Relaxed structures: amorphous Ge25Te40Se21S14

A learned potential made each cell by melting and quenching, and DFT then relaxed it at 0 K.

A cell of the glass, with its volume free (25 Ge, 14 S, 21 Se and 40 Te atoms), relaxed in r2SCAN+rVV10:
100
Lattice="14.7825 0 0 0 14.7825 0 0 0 14.7825" pbc="T T T"
S 9.264 10.301 0.201
Se 7.219 7.306 0.464
Te 0.061 9.225 0.812
Te 6.012 12.524 0.89
Te 12.767 0.553 0.975
Te 4.531 5.21 0.979
Te 3.921 7.895 1.433
Te 3.14 0.111 1.505
Te 8.71 4.381 1.751
Ge 8.115 11.324 1.839
Ge 11.679 7.093 1.962
Te 12.418 9.59 2.058
Te 2.375 4.113 2.312
Te 12.19 3.26 2.569
S 9.642 12.724 2.727
Te 14.501 12.659 2.662
Te 13.588 5.577 2.967
Te 9.548 6.57 3.338
Se 3.676 10.92 3.25
Ge 1.465 14.43 3.448
Se 6.052 3.287 3.718
Se 7.446 9.935 3.712
Se 6.071 13.71 3.74
Te 0.392 1.936 3.831
S 9.172 1.091 4.19
Te 3.459 2.302 4.184
Se 0.523 8.967 4.337
Ge 8.41 13.789 4.28
Ge 5.715 11.415 4.439
Te 4.076 7.001 4.709
Ge 2.829 9.28 4.752
Ge 14.665 11.236 4.773
Ge 7.551 2.315 5.211
S 2.708 13.842 5.308
S 12.753 11.157 5.913
S 12.959 14.636 6.031
Se 8.611 4.209 6.153
Te 6.217 7.813 6.22
Se 12.375 3.428 6.319
Ge 1.548 12.236 6.275
Te 11.683 7.313 6.395
Se 8.713 12.769 6.397
S 6.568 1.143 6.843
Se 0.535 6.22 6.909
Ge 5.167 11.403 6.931
S 0.937 2.337 6.961
Se 2.931 10.302 6.985
Ge 13.604 1.627 7.236
Ge 13.186 12.837 7.331
Ge 10.328 3.313 7.504
Te 4.146 4.343 7.481
Ge 8.245 14.726 7.698
S 4.615 13.412 7.752
Te 10.041 8.819 7.988
Ge 5.313 6.515 8.34
Ge 13.44 6.852 8.267
Se 0.569 12.84 8.323
Se 10.195 1.105 8.388
Ge 2.12 5.585 8.546
Se 6.22 10.541 8.863
S 11.708 12.568 8.954
Ge 0.943 2.308 9.194
Te 14.135 9.227 9.209
Se 10.28 4.897 9.278
Ge 11.74 10.31 9.287
S 7.259 6.167 9.383
Se 2.963 1.121 9.502
S 13.721 1.294 9.482
Te 3.347 7.641 9.593
Ge 5.705 12.822 9.645
Se 7.743 14.022 9.888
Te 12.704 4.983 9.981
Se 1.085 4.408 10.369
Ge 4.438 4.101 11.242
Ge 7.124 6.44 11.625
Te 10.633 10.386 11.645
Te 6.328 2.197 11.69
Ge 2.905 0.537 11.783
S 7.721 8.647 11.781
Te 4.296 13.079 11.894
Te 10.524 1.152 12.158
Se 8.923 5.078 12.35
S 5.229 5.904 12.568
Te 1.523 6.963 12.626
Te 12.816 11.84 12.574
Te 0.553 14.502 12.673
Te 14.352 9.281 12.83
Te 3.327 2.661 13.393
Te 0.422 2.946 13.674
Te 3.404 8.875 13.69
Se 5.807 10.82 13.685
Te 8.748 0.063 13.969
Ge 7.531 9.216 13.952
Te 11.749 2.672 14.176
Te 6.984 2.168 14.395
Se 11.31 6.745 14.413
Ge 9.077 5.97 14.53
Te 2.062 13.033 14.492
Te 0.351 5.564 14.769
Te 11.495 13.096 14.77

A cell of the glass, with its volume free (25 Ge, 14 S, 21 Se and 40 Te atoms), relaxed in r2SCAN+rVV10:
100
Lattice="14.7176 0 0 0 14.7176 0 0 0 14.7176" pbc="T T T"
Se 3.477 4.656 0.104
S 6.098 7.402 0.084
Te 12.275 1.199 0.4
Te 10.239 8.995 0.838
Te 4.693 12.896 0.771
Te 14.126 13.8 1.069
Te 8.178 0.821 1.159
Te 3.458 0.649 1.284
Te 0.145 3.559 1.252
Ge 5.222 5.717 1.302
S 6.671 4.068 1.764
Ge 8.577 5.222 1.943
Te 1.589 11.724 1.907
Te 1.855 7.623 2.15
Te 9.304 11.031 2.363
Ge 0.077 5.746 2.721
S 12.705 6.636 2.686
Te 14.179 10.226 2.924
S 8.084 7.117 3.024
Se 10.062 3.781 3.077
Te 6.757 10.167 3.326
Te 4.053 6.658 3.441
Te 12.449 12.664 3.354
Te 5.803 12.799 3.496
Te 8.457 14.315 3.61
Te 0.846 0.949 3.972
Te 5.394 1.325 4.037
Te 11.29 0.653 4.1
Ge 11.606 5.28 4.129
Te 2.185 13.048 4.626
Te 2.928 2.415 4.999
Ge 8.369 6.401 5.113
Te 13.174 3.507 5.232
Te 0.523 5.316 5.249
Te 3.701 10.496 5.258
Ge 13.945 11.39 5.419
S 7.557 4.346 5.549
S 12.231 9.748 5.521
Se 10.607 6.697 5.761
Se 6.85 7.676 6.423
Te 1.709 8.977 6.453
Ge 11.05 14.582 6.577
Te 6.151 0.741 6.828
Te 9.527 12.445 6.802
S 2.228 13.78 7.03
Ge 3.514 0.84 7.144
Ge 6.465 5.452 7.145
Ge 11.266 10.54 7.332
Se 13.337 14.397 7.258
S 4.367 4.726 7.448
Se 9.893 1.727 7.505
Te 5.53 11.171 7.907
Se 13.717 7.313 8.09
Se 3.13 7.908 8.29
Se 10.026 8.867 8.527
Se 13.071 10.965 8.853
Se 2.648 1.708 9.193
S 7.232 5.115 9.217
Ge 12.957 13.288 9.345
Ge 11.848 7.556 9.397
Ge 3.736 9.941 9.375
Se 1.744 11.247 9.365
Ge 5.129 4.439 9.556
Se 10.733 5.411 9.571
Ge 10.768 1.445 9.7
Te 6.209 0.037 9.789
S 12.84 2.223 9.893
Te 0.187 5.236 9.86
Te 7.411 11.553 10.006
Ge 4.757 2.123 10.247
Se 10.827 13.854 10.251
Ge 12.556 4.337 10.595
Se 3.877 5.769 11.083
Se 9.296 2.472 11.273
Ge 0.34 7.638 11.431
Te 14.446 13.746 11.502
Te 8.285 7.99 11.628
Se 4.415 9.379 11.587
Ge 1.665 11.997 11.591
Se 12.482 8.009 11.714
Te 1.014 3.228 11.785
Ge 12.915 10.529 11.91
Ge 5.719 11.379 11.937
Te 8.119 0.365 11.996
Se 10.588 11.306 12.178
Te 3.883 13.265 12.407
S 4.417 2.137 12.451
Ge 4.649 4.332 12.814
S 6.881 4.358 12.789
Se 12.212 4.496 12.94
Ge 9.173 9.793 13.307
Te 1.21 10.027 13.326
Ge 7.577 6.365 13.481
Ge 14.517 4.627 13.569
S 0.532 6.72 13.579
S 13.708 10.463 14.109
Te 7.258 11.5 14.059
Te 1.436 0.553 14.186
Te 10.146 14.23 14.449
Se 9.572 5.672 14.585

A cell of the glass, with its volume free (25 Ge, 14 S, 21 Se and 40 Te atoms), relaxed in r2SCAN+rVV10:
100
Lattice="14.7772 0 0 0 14.7772 0 0 0 14.7772" pbc="T T T"
Te 7.59 7.786 0.127
Te 6.074 2.238 0.351
Se 1.898 8.602 0.452
Te 13.412 9.714 0.82
Ge 5.024 13.221 0.802
Te 8.478 3.4 0.874
Se 9.513 11.267 0.87
S 4.467 11.06 1.054
Te 10.917 0.157 1.698
Te 5.428 4.684 1.737
Se 7.182 13.455 1.679
Se 0.177 0.681 1.751
Te 14.437 5.623 1.75
Ge 1.576 13.532 1.872
Se 3.628 14.7 2.043
Ge 10.612 7.149 2.077
Se 2.911 4.254 2.163
Te 11.871 4.849 2.293
Te 4.814 7.719 2.353
Te 8.102 7.303 2.859
Te 11.89 9.221 3.038
Ge 13.084 0.316 3.154
Te 9.141 2.364 3.415
Se 1.417 11.734 3.412
S 6.782 10.639 3.75
Ge 6.739 12.965 4.158
Se 13.309 13.088 4.39
Ge 3.302 4.116 4.488
Se 1.393 7.32 4.559
Te 5.089 2.107 4.67
Ge 3.749 7.525 4.656
Te 9.591 12.38 4.713
Te 13.148 2.292 4.847
S 1.52 0.425 5.277
Te 8.486 4.251 5.401
Ge 1.776 12.966 5.403
S 1.459 3.638 5.6
S 4.565 5.615 5.56
Ge 6.224 9.729 5.707
S 4.006 9.389 5.91
Ge 11.588 13.632 5.929
Se 4.112 13.012 5.991
Te 10.911 1.38 6.117
Ge 3.554 0.538 6.184
Te 13.184 5.741 6.426
Ge 1.014 5.765 6.371
Se 7.047 7.583 6.379
Ge 6.69 2.963 6.712
S 10.113 9.493 6.851
Ge 8.936 11.37 7.034
S 0.57 12.149 7.043
S 6.723 11.207 7.307
Se 7.163 0.735 7.508
Ge 8.701 8.175 8
S 2.088 6.267 8.151
Te 12.251 12.574 8.21
Se 3.384 1.317 8.424
S 6.125 4.31 8.434
Te 9.969 6.027 8.627
Ge 2.257 12.539 8.712
Te 13.304 4.346 8.792
Te 2.024 9.659 8.839
Te 9.638 12.908 8.994
Ge 5.49 0.56 9.251
Se 9.295 2.279 9.429
Te 4.358 8.258 9.767
Se 8.214 9.279 10.009
Se 5.586 13.097 9.996
Ge 7.261 3.309 10.115
Te 13.792 6.596 10.284
Te 11.193 7.763 10.42
Te 2.431 4.615 10.586
Se 0.572 12.807 10.646
Te 12.579 0.748 10.938
S 5.883 1.792 11.058
Ge 1.322 10.676 11.137
Te 6.753 7.436 11.521
Ge 3.025 6.914 11.61
Te 10.383 3.066 11.651
Te 13.909 2.898 12.136
Te 8 4.721 12.198
Se 14.358 9.46 12.231
Se 3.404 10.462 12.308
Ge 6.388 13.345 12.262
S 10.836 11.037 12.394
Te 1.456 1.373 12.618
Se 6.897 11.082 12.809
Te 8.718 14.461 12.753
Ge 1.107 7.793 13.097
Te 3 3.578 13.203
Ge 9.019 11.968 13.408
Te 4.743 6.458 13.481
S 4.663 14.062 13.524
Te 12.105 14.378 13.514
Te 14.113 5.891 13.673
Te 10.317 7.496 14.206
Ge 11.151 10.097 14.418
Ge 2.685 10.758 14.532
Se 1.125 12.544 14.556
Te 12.163 2.132 14.665

A cell of the glass, with its volume free (25 Ge, 14 S, 21 Se and 40 Te atoms), relaxed in r2SCAN+rVV10:
100
Lattice="14.8154 0 0 0 14.8154 0 0 0 14.8154" pbc="T T T"
Ge 8.84 9.649 0.022
Te 2.876 3.027 0.086
Ge 10.679 3.511 0.115
Se 14.268 11.556 0.223
Te 7.11 0.401 0.313
S 11.929 5.344 0.289
Te 14.316 0.129 0.36
Se 10.687 11.03 0.579
Se 11.587 1.601 1.228
Te 8.37 4.232 1.163
S 1.925 8.643 1.25
Ge 3.376 10.383 1.408
Ge 0.948 1.997 1.507
Ge 6.103 7.873 1.588
Te 5.025 13.727 1.628
Se 8.494 8.097 1.772
S 14.552 3.798 2.063
Se 5.467 5.751 2.438
S 5.113 9.603 2.604
Se 2.619 12.227 2.559
Te 7.853 1.705 2.941
Ge 12.735 2.819 2.926
Te 11.222 13.135 2.947
Te 7.944 12.342 3.054
Te 4.527 1.106 3.305
Te 1.823 0.727 3.623
Te 14.428 6.995 3.703
Se 11.166 4.38 3.769
Te 13.541 11.875 3.955
Te 1.878 5.634 4.379
Se 13.37 1.21 4.553
Te 10.836 0.361 4.751
Ge 6.059 5.914 4.771
Te 7.746 14.351 4.895
Te 12.196 9.185 5.026
Ge 12.703 5.624 5.165
Se 8.329 5.962 5.196
Te 2.053 9.793 5.347
Te 7.996 10.381 5.302
S 4.934 4.066 5.415
S 5.168 7.792 5.583
Ge 2.946 7.433 5.957
Se 10.395 10.684 6.087
S 11.526 7.057 6.367
Se 7.944 2.21 6.632
Te 13.314 12.937 6.593
Te 13.558 3.705 6.782
Te 1.19 13.194 6.98
Te 1.921 2.746 7.138
Ge 6.016 3.465 7.315
Ge 8.604 6.307 7.677
Ge 1.483 10.652 7.707
Te 7.298 8.773 7.924
Te 4.249 1.659 8.229
Te 10.122 14.263 8.423
Te 3.149 6.905 8.499
Te 6.553 12.936 8.684
Ge 8.931 1.767 8.786
Ge 1.715 4.771 8.806
Se 6.618 5.089 8.811
Te 14.238 9.442 8.778
Te 14.012 5.29 8.988
Te 10.632 3.684 9.119
Te 9.521 9.806 9.196
Se 3.35 10.383 9.209
Te 12.616 0.034 9.298
Te 3.868 12.892 9.265
S 1.121 1.016 10.357
S 0.589 12.448 10.409
Se 7.381 1.578 10.574
Ge 3.331 1.44 10.996
Ge 7.181 14.023 11.012
Te 3.037 4.262 11.1
Ge 14.528 10.511 11.131
Se 6.069 10.169 11.308
Ge 8.444 10.489 11.448
Ge 10.075 4.627 11.484
Se 11.807 6.305 11.616
Ge 0.461 14.214 11.772
S 12.393 10.426 11.874
Te 9.3 12.902 12.061
Te 12.738 14.493 12.18
Te 7.891 5.776 12.34
Se 1.361 9.379 12.402
Se 13.948 3.014 12.612
Se 10.603 2.671 12.728
S 9.303 8.883 12.803
Te 5.413 14.24 12.852
Ge 1.257 3.985 13.071
Ge 13.154 5.178 13.226
Se 0.471 6.171 13.51
Ge 5.665 9.981 13.621
Te 6.958 3.567 13.697
Te 1.814 13.989 13.954
Se 5.446 7.67 14.139
Ge 12.513 10.267 14.117
S 3.848 11.12 14.147
Ge 0.463 9.437 14.594
S 13.34 8.279 14.751
S 7.194 11.13 14.76

A cell of the glass, with its volume free (25 Ge, 14 S, 21 Se and 40 Te atoms), relaxed in r2SCAN+rVV10:
100
Lattice="14.6947 0 0 0 14.6947 0 0 0 14.6947" pbc="T T T"
Se 9.552 10.362 0.115
Ge 10.892 4.044 0.157
S 11.641 1.94 0.395
Te 4.479 5.555 0.432
Se 0.039 9.236 1.292
Te 6.251 12.835 1.335
Te 4.67 2.073 1.355
Te 0.538 5.015 1.409
Ge 13.606 11.305 1.532
Ge 5.677 8.913 1.706
Te 6.594 6.499 1.927
Te 10.545 7.759 1.908
Te 8.141 1.419 2.021
Te 2.902 0.222 2.245
Se 3.342 9.128 2.247
Se 0.312 13.055 2.239
Ge 10.701 1.319 2.353
Te 11.159 5.12 2.543
Ge 12.878 8.622 2.649
S 11.378 13.884 2.638
Te 2.94 5.067 2.813
Te 7.228 10.489 3.129
S 12.179 10.703 3.164
Te 4.404 12.912 3.391
Te 14.224 1.834 3.571
Ge 13.399 14.149 3.59
Se 13.823 7.108 4.252
Te 11.547 2.57 4.525
Te 3.469 7.95 4.536
Ge 7.806 1.476 4.64
S 0.957 10.622 4.57
Se 5.458 1.934 4.883
Te 7.44 8.221 5.025
Ge 0.836 8.475 5.236
Te 8.521 13.763 5.245
Se 8.955 3.364 5.368
S 13.09 13.189 5.678
Te 10.206 8.266 5.775
Te 1.351 3.973 6.077
Te 4.141 10.329 6.063
Ge 14.46 11.525 6.236
Se 4.952 5.514 6.314
Te 10.545 11.593 7.076
Ge 5.481 1.337 7.169
Te 6.565 9.651 7.298
Te 13.038 9.66 7.385
Se 0.606 8.225 7.543
Te 4.703 13.565 7.616
Se 0.574 0.806 7.657
Se 11.335 1.012 7.737
Ge 3.351 4.426 7.729
Te 7.059 5.315 7.746
S 1.379 12.033 7.71
Te 13.889 4.375 7.845
Ge 7.544 13.53 7.79
S 7.485 1.214 8.077
Te 9.666 9.125 8.335
Ge 13.403 1.866 8.606
S 4.228 2.543 8.575
Ge 11.322 13.545 8.764
Ge 0.375 13.571 8.972
Te 10.776 4.762 9.209
Te 2.646 6.018 9.658
Te 6.409 7.082 9.73
S 13.135 12.831 9.821
Se 13.02 7.408 10.324
Te 3.752 10.501 10.322
Se 9.702 14.075 10.425
Ge 0.477 4.655 10.543
Te 5.835 14.373 10.489
S 1.944 2.852 10.669
Te 9.154 3.079 10.708
Se 7.419 10.669 10.818
Se 13.138 1.675 10.963
Se 1.605 13.797 10.993
S 10.957 10.679 11.331
Ge 11.423 6.002 11.402
S 0.074 10.452 11.439
Ge 0.708 1.249 11.548
Ge 5.526 11.979 11.537
Ge 9.205 12.051 11.561
Te 5.824 5.329 11.87
S 9.528 6.934 12.12
Ge 14.089 8.456 12.163
Ge 8.366 5.003 12.286
Ge 2.121 10.103 12.31
Te 7.421 0.831 12.732
Te 1.705 7.591 12.998
Se 12.449 4.701 13.125
Te 4.741 1.05 13.435
Ge 11.493 10.397 13.499
S 12.404 8.37 13.655
Te 1.535 3.959 13.772
Se 1.017 1.395 13.913
Ge 5.103 11.539 13.987
Te 8.89 12.806 14.033
Se 5.746 9.238 14.053
Se 12.883 12.2 14.16
Te 2.514 11.791 14.257
Se 8.537 4.129 14.481

A cell of the glass, with its volume free (25 Ge, 14 S, 21 Se and 40 Te atoms), relaxed in r2SCAN+rVV10:
100
Lattice="14.8975 0 0 0 14.8975 0 0 0 14.8975" pbc="T T T"
S 5.516 6.312 0.082
Ge 5.565 2.12 0.16
Te 8.508 0.016 0.44
Te 14.188 10.863 0.717
Te 11.497 10.354 0.835
S 14.204 3.738 1.005
Ge 8.329 4.559 1.019
Ge 1.709 6.968 0.999
Te 2.838 9.346 0.961
Se 1.742 13.884 1.113
Ge 4.451 4.732 1.269
Se 13.438 0.488 1.52
Ge 12.983 5.512 1.561
Te 5.352 13.056 1.585
Te 9.924 7.764 1.841
Se 9.917 2.841 1.905
Se 14.457 7.399 1.949
Se 6.132 3.293 2.273
Se 2.806 5.632 2.688
Ge 11.294 14.367 2.725
Ge 0.541 0.122 2.824
Se 8.785 11.683 2.943
Ge 11.066 11.065 3.322
Se 1.283 2.285 3.509
Te 8.415 6.064 3.53
Ge 10.318 4.295 3.716
S 12.339 5.267 3.718
S 12.32 12.727 4.012
Se 12.192 1.211 4.268
Se 8.342 0.324 4.422
Se 4.465 1.025 4.783
Se 11.27 9.224 4.841
Te 2.646 10.301 4.922
Ge 8.224 12.888 4.89
Se 0.922 13.851 4.862
Te 14.883 9.675 4.971
Se 5.157 6.903 5.1
S 7.722 9.252 5.097
Se 5.906 12.277 5.064
Ge 2.131 0.977 5.291
Ge 10.252 1.298 5.559
S 9.792 3.488 5.742
Ge 9.488 10.022 6.22
Ge 5.178 14.208 6.234
Ge 3.584 8.283 6.297
Ge 6.744 7.875 6.564
S 9.482 12.236 6.599
Te 1.677 6.696 7.014
Te 12.149 6.842 7.129
Te 13.753 11.048 7.085
Se 1.68 2.024 7.414
S 3.41 13.51 7.42
Se 8.025 6.081 7.473
S 6.873 14.721 7.588
Te 13.235 1.29 7.845
Te 10.613 0.496 7.984
Te 5.196 9.106 8.213
Ge 9.906 7.241 8.357
S 9.42 9.436 8.365
Ge 2.83 0.386 8.678
Te 13.48 8.904 8.801
Te 14.279 5.308 9.044
Te 3.477 5.89 9.038
Se 2.402 10.607 9.333
Ge 5.971 14.715 9.635
S 4.48 1.467 9.707
Te 7.986 3.088 9.772
Te 12.871 3.128 9.943
Te 1.687 4.146 10.273
Se 1.59 14.2 10.388
S 5.381 12.734 10.526
Te 10.973 12.8 10.461
Te 0.162 10.799 10.628
Ge 3.156 12.406 10.69
Te 10.489 6.437 10.75
Te 8.049 0.593 10.932
Te 12.524 14.879 11.488
S 4.908 4.613 11.668
Te 11.131 10.336 11.743
Ge 7.18 4.487 11.861
Te 8.16 7 12.114
Te 0.584 8.454 12.147
Te 4.809 8.555 12.054
Te 8.4 10.151 12.104
Se 13.17 5.111 12.681
Te 0.598 1.638 13.041
Se 2.796 11.934 13.028
Ge 4.277 6.245 13.089
Ge 2.71 9.553 13.256
Te 1.679 5.802 13.494
Te 13.562 12.574 13.477
Te 11.436 1.491 13.7
Te 7.838 2.669 13.781
Ge 13.5 3.146 13.83
Te 8.825 12.547 14.137
Te 4.941 14.629 14.239
Ge 14.83 14.536 14.605
Te 11.08 6.151 14.74
S 3.627 3.207 14.758
Te 6.499 11.154 14.889
